Relaxed structures: amorphous Ta50Ti30Te20 oxide

A learned potential made each cell by melting and quenching, and DFT then relaxed it at 0 K.

A cell of the glass, with its volume free (O70Ta16Te6Ti9), relaxed in r2SCAN+rVV10:
101
Lattice="11.2175 0 0 0 11.2175 0 0 0 11.2175" pbc="T T T"
O 10.871 7.167 0.024
O 5.037 10.976 0.102
Ta 8.286 2.343 0.232
Te 4.993 2.834 0.453
Ta 8.95 7.477 0.473
O 4.705 7.101 0.746
O 8.3 5.745 0.817
O 9.285 9.413 0.815
O 3.311 4.242 0.89
O 9.8 3.252 1.006
O 2.068 6.611 0.967
Ti 0.228 2.64 1.151
O 0.144 0.821 1.49
O 8.649 0.824 1.532
Te 6.182 10.64 1.52
O 2.742 11.134 1.457
O 7.188 3.225 1.742
Ti 0.534 7.514 1.689
O 0.576 9.348 1.884
Ta 9.908 10.734 1.981
Ti 2.564 5.129 2.212
O 9.889 7.314 2.268
O 4.988 9.401 2.295
O 1.114 3.739 2.386
Ti 7.699 4.915 2.437
O 5.735 0.883 2.63
O 6.681 6.475 2.567
Ta 5.135 7.477 2.576
Ta 1.687 10.707 2.992
O 3.701 6.483 3.14
O 0.811 6.338 3.164
O 9.275 4.843 3.325
O 8.786 10.082 3.456
Ti 6.557 2.301 3.647
O 3.218 3.977 3.6
O 11.054 10.931 3.722
O 2.257 1.135 3.934
O 8.235 1.922 3.975
O 6.551 4.205 3.964
Ta 1.714 2.898 4.102
Ta 10.226 6.308 4.127
O 2.352 9.466 4.096
O 10.993 2.607 4.219
O 5.885 8.153 4.414
O 10.768 8.291 4.714
O 8.54 6.972 4.752
Ta 9.764 10.028 5.098
O 5.835 2.258 5.343
Ta 9.541 2.386 5.382
O 10.915 5.407 5.607
Te 3.146 5.654 5.728
Ta 7.076 7.707 5.71
O 1.804 3.694 5.783
O 9.405 0.559 5.897
O 8.233 3.61 6.022
Te 1.15 8.362 6.013
Ta 6.343 4.027 6.067
O 8.411 9.178 6.054
O 6.61 5.945 6.176
O 0.283 10.063 6.322
O 4.405 4.473 6.391
O 3.978 7.356 6.427
O 4.615 10.418 6.442
O 10.587 2.936 6.924
O 2.28 0.635 7.244
O 1.964 5.834 7.169
Ta 0.509 4.414 7.297
O 11.103 7.649 7.254
Te 4.117 0.671 7.533
O 6.306 8.438 7.471
Ta 4.325 8.782 7.596
O 2.296 9.166 7.578
O 6.361 3.629 7.962
O 10.551 0.425 8.288
O 1.742 3.449 8.406
Ta 0.977 10.685 8.364
Te 8.671 0.409 8.535
O 10.864 5.418 8.628
O 8.173 9.902 8.947
O 4.18 10.55 8.905
O 7.006 6.292 8.99
Ta 11.114 7.324 9.153
O 0.122 9.279 9.241
O 4.473 7.904 9.258
Ti 7.355 8.071 9.255
Ti 6.871 4.549 9.432
O 1.659 7.155 9.574
O 9.13 7.522 9.657
O 3.369 5.33 9.806
O 1.808 0.151 9.882
Ti 2.549 3.713 9.978
O 8.32 3.652 10.033
O 3.861 2.374 10.185
O 9.026 0.964 10.284
Ta 3.339 7.07 10.612
O 6.482 1.837 10.895
O 1.074 3.168 10.926
O 5.703 4.377 10.855
O 7.167 8.171 11.031
O 2.835 8.967 11.031
Ti 3.186 10.658 10.964

A cell of the glass, with its volume free (O72Ta16Te6Ti10), relaxed in r2SCAN+rVV10:
104
Lattice="11.4327 0 0 0 11.4327 0 0 0 11.4327" pbc="T T T"
O 1.739 0.782 0.077
O 6.214 1.784 0.217
O 3.45 9.424 0.308
O 9.584 7.311 0.44
O 0.604 8.666 0.367
Ta 1.613 10.264 0.406
Ta 7.341 0.076 0.494
Te 4.934 6.04 0.523
Te 2.047 2.536 0.713
O 6.764 6.447 0.841
O 5.777 10.559 0.751
Ta 10.224 9.057 1.014
O 8.532 10.02 1.046
Ti 8.372 5.594 1.23
O 3.874 2.286 1.36
Ti 5.971 3.238 1.54
O 11.423 10.773 1.522
O 7.572 3.984 1.613
Ta 4.459 9.71 2.063
O 7.981 0.867 2.167
O 2.364 10.41 2.205
O 5.013 4.791 2.353
O 3.66 7.893 2.374
O 9.718 5.362 2.478
O 6.028 8.816 2.53
O 1.948 1.718 2.622
O 4.727 0.042 2.817
O 10.404 8.579 2.808
Ta 0.927 0.018 3.223
O 10.804 1.133 3.296
O 5.541 2.655 3.291
O 8.007 7.335 3.281
Ta 3.812 1.556 3.424
Te 7.619 9.215 3.611
Ta 8.952 1.331 3.778
O 9.142 3.144 3.818
O 0.584 4.165 4.028
O 2.959 5.587 4.008
Ta 10.249 4.747 4.168
Ta 3.314 7.546 4.206
O 3.976 9.48 4.249
Ta 4.999 4.566 4.253
O 1.439 7.832 4.309
O 3.419 3.224 4.414
O 6.895 4.899 4.425
O 5.147 6.559 4.449
O 0.302 10.231 4.409
O 2.519 0.36 4.48
Ta 11.059 8.335 4.716
O 7.27 1.373 4.795
O 10.482 6.518 4.818
Ti 7.028 6.732 4.755
O 9.169 9.114 5.012
O 6.634 8.611 5.091
O 4.709 1.015 5.296
Ta 2.023 4.361 5.301
O 9.487 0.308 5.379
Ti 3.962 10.772 5.622
O 9.985 4.156 6.006
O 5.661 3.361 6.092
O 3.89 4.94 6.203
O 3.515 7.708 6.171
O 8.104 6.57 6.26
Te 6.437 1.636 6.419
Ti 9.663 10.265 6.449
O 1.655 2.881 6.47
O 1.399 5.692 6.49
O 11.031 8.977 6.529
O 5.52 10.485 6.762
O 2.883 10.74 7.064
Te 0.596 1.418 7.21
O 8.018 2.576 7.266
Ti 2.8 6.562 7.337
Ti 9.455 3.615 7.579
O 8.226 10.035 7.667
Ta 4.995 4.373 7.777
Ti 7.773 6.559 7.981
O 6.423 7.857 7.988
O 10.348 11.343 8.044
O 10.911 2.621 8.152
O 6.587 5.178 8.188
Ta 6.15 9.637 8.31
O 9.298 5.24 8.486
O 1.714 1.082 8.648
O 3.773 5.49 8.619
O 2.235 7.673 8.602
O 5.112 2.793 8.748
Ti 2.99 11.079 8.87
O 4.412 9.578 9.026
O 8.725 7.504 9.347
Ta 9.103 10.795 9.388
O 7.111 10.464 9.839
O 4.213 0.626 9.855
O 1.957 9.967 9.901
Te 10.017 6.37 10.113
Ta 3.226 8.05 10.211
O 4.995 7.294 10.402
O 10.117 9.704 10.427
Ti 4.674 2.247 10.464
O 2.994 2.974 10.526
O 8.729 0.738 10.615
O 9.06 5.017 11.035
O 2.516 6.784 11.22
O 5.364 4.229 11.31

A cell of the glass, with its volume free (O72Ta16Te7Ti9), relaxed in r2SCAN+rVV10:
104
Lattice="11.3872 0 0 0 11.3872 0 0 0 11.3872" pbc="T T T"
Ta 10.245 7.204 0.033
Ta 0.265 1.893 0.068
O 10.517 11.021 0.096
O 6.846 8.124 0.33
O 1.247 3.404 0.406
O 3.977 8.509 0.408
Ti 7.025 6.088 0.733
O 11.21 5.643 0.83
O 8.743 6.514 0.957
Te 4.128 10.273 1.024
O 3.589 4.331 1.06
Ti 1.501 5.219 1.073
Ti 0.448 10.012 1.197
Te 6.6 2.693 1.267
O 10.969 8.456 1.299
O 1.343 0.548 1.383
O 1.991 7.065 1.397
Ta 9.107 0.327 1.506
O 10.46 1.831 1.622
O 6.881 4.438 2.045
O 8.285 10.064 1.957
O 7.789 1.62 2.288
O 5.036 2.346 2.274
Ti 6.974 8.841 2.279
O 5.399 9.795 2.346
O 6.517 6.842 2.403
Ti 3.607 3.566 2.643
O 1.683 9.5 2.63
O 10.699 10.982 2.745
O 1.75 4.901 2.972
Ta 0.701 0.916 3.167
O 2.108 2.484 3.153
O 4.595 4.771 3.631
O 11.17 7.428 3.773
Te 1.553 8.037 3.791
Ta 6.314 5.504 3.903
O 7.38 8.807 4.014
O 11.127 2.278 4.17
Ta 0.857 3.816 4.286
O 1.766 0.156 4.436
O 8.321 6.302 4.456
O 10.965 5.055 4.844
O 6.952 4.171 5.027
O 5.712 6.933 5.018
Ta 9.945 6.682 5.168
O 1.082 9.278 5.22
Te 8.754 0.836 5.429
O 6.532 1.599 5.439
O 5.574 9.754 5.591
O 1.925 3.662 5.752
Te 6.783 8.342 5.806
O 9.881 8.535 5.858
Ti 2.53 10.63 5.909
O 3.928 0.379 6.027
O 10.368 11.275 5.987
O 4.589 3.788 6.44
O 2.993 6.185 6.359
O 7.738 10.93 6.383
Ta 5.788 0.136 6.472
O 3.267 9.012 6.483
Ti 6.314 3.29 6.552
O 8.885 2.231 6.653
Ta 11.093 9.677 6.756
O 9.929 6.233 7.042
Ta 2.96 4.373 7.256
O 1.444 10.953 7.305
Ta 3.675 7.522 7.486
O 5.516 7.744 7.484
O 0.631 7.957 7.464
O 5.818 1.788 7.751
O 0.252 1.927 7.803
O 6.88 4.453 7.885
O 1.18 5.198 8.077
O 5.556 10.796 8.245
Ti 9.974 2.221 8.369
O 2.618 2.922 8.384
Ta 11.337 6.493 8.389
Ti 1.831 1.204 8.507
O 9.429 3.976 8.494
O 10.4 9.865 8.484
O 3.982 5.404 8.636
O 9.101 0.656 8.787
Ta 8.132 5.158 9.139
O 3.57 0.671 9.239
O 7.387 6.985 9.33
O 3.144 7.922 9.259
O 7.529 9.753 9.392
Te 5.378 0.922 9.488
O 9.838 6.171 9.7
Te 6.287 8.43 9.894
Ta 9.202 10.526 9.917
O 1.176 0.87 10.095
O 0.508 7.404 10.147
O 10.364 2.415 10.267
O 4.825 3.1 10.346
Ta 4.121 4.778 10.476
O 9.439 8.728 10.669
O 7.616 4.608 10.821
O 2.391 5.721 10.753
Ta 2.299 7.783 11.005
O 5.39 5.971 11.076
O 5.362 10.684 11.088
O 8.209 0.348 11.256
O 1.616 9.56 11.251

A cell of the glass, with its volume free (O72Ta16Te6Ti10), relaxed in r2SCAN+rVV10:
104
Lattice="11.1389 0 0 0 11.1389 0 0 0 11.1389" pbc="T T T"
Ta 3.067 9.774 0.065
O 10.426 10.996 0.072
O 4.807 8.567 0.242
O 7.72 8.666 0.258
O 2.312 0.264 0.565
O 5.406 2.575 0.65
O 0.29 2.86 0.748
O 4.573 5.35 0.702
O 8.69 6.192 0.658
O 8.851 1.955 0.785
Ti 6.037 4.185 0.807
Ti 3.83 1.409 0.872
O 1.999 7.187 1.245
O 10.029 8.64 1.471
Te 7.452 0.925 1.642
Ti 8.367 7.647 1.73
O 6.226 10.088 1.867
Ti 10.492 10.338 1.863
Te 3.248 5.39 2.015
O 6.555 7.318 2.142
O 3.394 9.426 2.055
O 7.281 4.026 2.184
O 2.543 2.483 2.381
Ta 5.217 8.605 2.421
O 8.776 10.901 2.443
O 4.643 1.055 2.482
O 0.171 0.857 2.575
Ta 0.545 2.689 2.605
O 3.857 7.011 2.792
Ti 2.042 8.252 2.91
O 9.902 3.43 2.958
O 0.892 9.735 3.001
O 4.459 4.385 3.153
O 8.795 6.243 3.292
Ta 8.408 4.328 3.625
O 0.939 7.054 3.699
O 8.515 8.595 3.718
Ti 3.743 1.937 3.754
O 1.092 4.289 3.759
O 2.839 0.531 4.33
O 5.498 8.881 4.288
Ti 1.04 0.05 4.392
O 7.029 0.307 4.487
O 10.195 10.713 4.65
O 0.678 1.97 4.675
O 5.421 2.556 4.704
O 6.786 5.068 4.712
O 2.739 8.458 4.689
Ti 8.539 10.259 4.7
O 8.119 2.814 4.913
Ta 4.995 4.74 5.044
Ta 8.93 7.207 5.058
O 3.152 3.392 5.227
O 9.59 5.134 5.262
O 4.325 6.444 5.347
Te 1.318 3.707 5.534
Ta 1.321 7.434 5.582
Te 6.826 1.701 5.73
O 10.574 7.726 5.739
Ti 4.64 8.338 5.762
O 1.252 10.506 6.034
O 1.723 5.697 6.059
O 8.233 8.88 6.102
O 8.554 0.498 6.507
O 4.019 9.886 6.602
O 8.11 6.497 6.686
O 5.045 4.431 6.924
O 9.955 2.936 7.008
Ta 9.052 4.647 7.04
O 5.877 7.897 7.011
O 1.978 8.209 7.21
Te 10.154 1.068 7.322
Ta 2.453 10.172 7.591
O 7.477 3.824 7.707
Ta 7.614 8.205 7.922
O 2.654 0.933 8.005
Te 3.283 5.971 8.148
O 10.164 5.484 8.207
O 2.451 4.237 8.272
O 0.56 10.249 8.595
Ta 5.811 4.011 8.688
O 9.075 9.348 8.679
O 4.69 2.593 8.871
O 6.475 9.37 8.991
O 9.411 1.154 9.055
Ta 2.533 2.498 9.089
O 4.781 5.563 9.219
O 8.071 6.848 9.169
O 0.662 2.257 9.347
O 3.166 9.627 9.292
O 2.367 6.613 9.642
Ta 10.561 9.595 9.847
O 10.549 7.63 9.94
O 9.449 3.883 10.091
Ta 9.538 5.85 10.16
O 6.797 4.332 10.318
Ta 10.166 2.246 10.575
O 2.963 2.672 10.85
Ti 1.085 7.08 10.829
Ta 6.289 9.727 10.818
O 1.182 9.078 10.92
O 7.295 0.238 11.036
O 0.11 5.571 11.023
O 4.636 11.081 11.02

A cell of the glass, with its volume free (O70Ta16Te6Ti9), relaxed in r2SCAN+rVV10:
101
Lattice="11.0492 0 0 0 11.0492 0 0 0 11.0492" pbc="T T T"
O 9.188 1.107 0.063
O 1.734 10.702 0.054
Ti 4.166 6.088 0.262
O 10.959 5.507 0.546
Ti 4.392 2.314 0.843
O 3.902 4.207 0.906
O 2.26 6.111 0.919
O 3.503 8.812 0.89
O 4.457 0.448 0.952
O 2.271 2.282 0.971
O 7.946 7.139 1.038
O 9.089 9.68 0.972
Ta 1.532 4.265 1.347
Ti 1.644 0.531 1.593
Ta 9.72 2.22 1.561
O 8.606 3.842 1.55
O 6.266 9.049 1.939
O 11.019 0.794 2.091
O 4.751 6.172 2.122
O 0.104 3.391 2.227
Ta 8.188 8.65 2.19
Ta 4.581 9.737 2.242
O 4.946 2.708 2.506
O 2.473 10.558 2.832
O 8.53 1.507 2.923
O 2.429 4.458 2.983
Ta 4.386 4.565 2.952
O 9.646 7.771 3.099
O 5.115 0.082 3.552
O 3.977 8.658 3.645
O 8.035 9.935 3.663
O 1.592 7.406 3.765
O 6.053 4.517 4.019
Te 8.017 5.393 4.107
Te 9.117 0.328 4.296
Te 3.87 1.263 4.366
Ti 2.365 9.181 4.392
Ta 10.971 7.58 4.472
O 7.252 7.005 4.734
O 0.361 9.375 4.8
O 3.88 4.427 4.935
O 9.808 5.828 4.888
O 10.135 2.129 5.002
O 2.003 2.498 5.438
O 3.108 10.9 5.376
O 7.707 0.812 5.578
O 5.135 2.117 5.557
O 7.736 4.405 5.724
Ta 5.765 3.96 6.011
O 2.668 8.584 6.085
O 0.586 4.407 6.208
Ta 0.285 2.269 6.344
Ta 2.57 4.208 6.339
O 5.501 5.892 6.421
O 0.164 7.132 6.374
Ti 6.99 7.337 6.662
O 6.708 9.198 6.753
O 9.226 10.023 6.78
O 0.423 0.453 6.988
Te 10.179 5.666 7.018
O 8.67 7.188 7.05
O 2.704 5.96 7.112
Ta 7.524 10.858 7.161
O 4.189 4.011 7.387
Te 3.677 9.579 7.354
Te 10.961 9.732 7.59
O 10.163 2.819 7.779
O 6.523 3.535 7.771
O 4.489 7.947 7.847
O 1.899 2.976 7.865
O 5.934 0.471 8.13
Ta 4.363 6.046 8.104
O 6.509 6.57 8.474
O 2.136 9.577 8.493
O 0.348 5.916 8.638
O 8.49 0.659 8.676
Ti 9.661 2.062 9.347
O 10.308 10.029 9.328
O 0.445 1.419 9.601
Ta 1.953 2.448 9.637
O 8.359 3.462 9.631
Ti 6.436 3.824 9.566
O 7.836 8.865 9.622
O 4.799 4.936 9.672
O 3.049 6.701 9.694
O 4.275 9.91 9.7
O 3.63 1.624 9.776
O 9.03 6.284 9.821
Ta 5.32 0.384 9.921
Ta 1.152 6.371 10.25
Ta 7.286 7.148 10.183
O 1.799 4.207 10.346
Ti 8.698 10.391 10.334
O 0.961 8.182 10.51
Ti 2.528 9.236 10.454
O 5.818 2.389 10.626
O 6.877 10.896 10.72
O 10.369 3.223 10.837
O 7.068 5.09 10.809
O 5.463 7.252 10.816
Ta 9.098 4.745 10.97

A cell of the glass, with its volume free (O67Ta14Te7Ti9), relaxed in r2SCAN+rVV10:
97
Lattice="10.9999 0 0 0 10.9999 0 0 0 10.9999" pbc="T T T"
O 8.72 2.521 0.081
O 5.4 9.515 0.155
Ti 2.07 0.598 0.554
Te 4.7 2.595 0.587
O 0.341 0.083 0.746
O 1.935 5.01 0.73
O 9.753 8.752 1.015
O 8.959 0.309 1.18
O 2.952 2.216 1.167
O 2.323 7.681 1.357
Ta 4.019 8.696 1.367
O 3.019 10.378 1.425
O 5.687 1.373 1.64
O 10.767 2.808 1.586
O 5.038 4.032 1.697
O 8.337 4.537 1.693
O 4.938 7.008 1.7
Ti 0.787 4.294 1.923
Te 8.996 2.147 2
O 10.654 5.597 2.276
Ti 9.991 10 2.348
O 5.478 9.631 2.539
Te 8.766 6.158 2.637
Ti 5.236 5.561 2.715
O 10.195 0.807 3.185
O 0.563 9.323 3.15
Ta 5.643 0.305 3.276
O 6.841 5.847 3.346
O 1.652 3.828 3.511
O 3.471 8.615 3.46
O 8.81 9.525 3.671
O 7.396 0.643 3.81
O 4.159 1.197 4.024
O 1.755 6.568 4.015
O 9.74 2.982 4.243
O 4.107 5.329 4.154
Ta 1.77 8.448 4.208
O 9.172 5.721 4.44
O 1.503 1.227 4.772
Ta 2.372 4.956 4.793
Te 5.715 8.222 4.846
Ta 10.699 1.37 4.968
O 5.907 10.139 5.053
Ta 8.072 10.372 5.303
Ti 3.207 1.607 5.549
Ta 9.464 4.237 5.629
O 2.321 9.723 5.609
O 7.5 8.368 5.728
O 10.006 10.764 5.676
O 0.329 5.089 5.757
O 7.55 4.144 5.875
O 0.534 7.901 5.862
O 3.055 3.413 5.965
O 7.859 1.153 6.16
O 4.548 7.898 6.217
O 10.58 2.574 6.507
O 4.643 1.213 6.617
O 2.512 5.822 6.686
O 2.287 0.811 7.246
Te 0.672 6.535 7.163
Te 1.599 9.854 7.341
O 7.901 10.064 7.365
O 5.112 4.777 7.536
O 7.222 6.466 7.549
O 9.287 4.353 7.615
Ta 7.017 4.56 7.681
Ti 7.895 8.115 7.805
Ta 7.546 0.996 8.029
Ta 3.288 4.388 8.008
O 1.948 7.969 7.961
O 3.48 9.778 8.049
O 6.74 2.664 8.136
O 1.406 3.783 8.123
O 9.63 7.704 8.178
Ta 3.953 0.878 8.38
Te 4.129 7.887 8.394
Ta 10.733 3.087 8.524
O 5.865 8.71 8.495
O 9.305 1.564 8.563
O 3.823 2.723 8.825
O 5.728 0.291 8.863
O 3.077 5.549 9.411
O 7.359 4.653 9.625
O 10.282 9.908 9.632
O 0.35 1.729 9.771
O 7.904 8.484 9.763
O 7.904 0.138 9.887
O 10.339 4.281 9.927
Ti 6.555 9.788 9.901
O 2.917 0.451 9.972
O 0.571 7.212 10.194
O 3.578 8.017 10.332
Ta 9.806 7.971 10.264
Ta 9.862 0.551 10.358
Ti 8.718 4.522 10.756
O 9.047 6.381 10.944
Ti 2.142 6.643 10.894
